Relaxed surfaces of AlPNa (P-3m1)

Miller indices refer to the conventional cell with roughly a = 4.0 Å, c = 9.4 Å. A slab's termination, or an adsorbate's site, needn't be the most stable one. Unless it was free, the lattice is the bulk crystal's, which may come from another functional.

A (0001) slab (2 Al, 2 Na and 2 P atoms), relaxed in r2SCAN:
6
Lattice="3.8727 0 0 -1.9363 3.3538 0 0 0 22.6888" pbc="T T F"
Na 0 2.236 7.491
P 1.936 1.118 9.126
Al 0 0 10.049
Al 0 0 12.64
P 0 2.236 13.563
Na 1.936 1.118 15.198
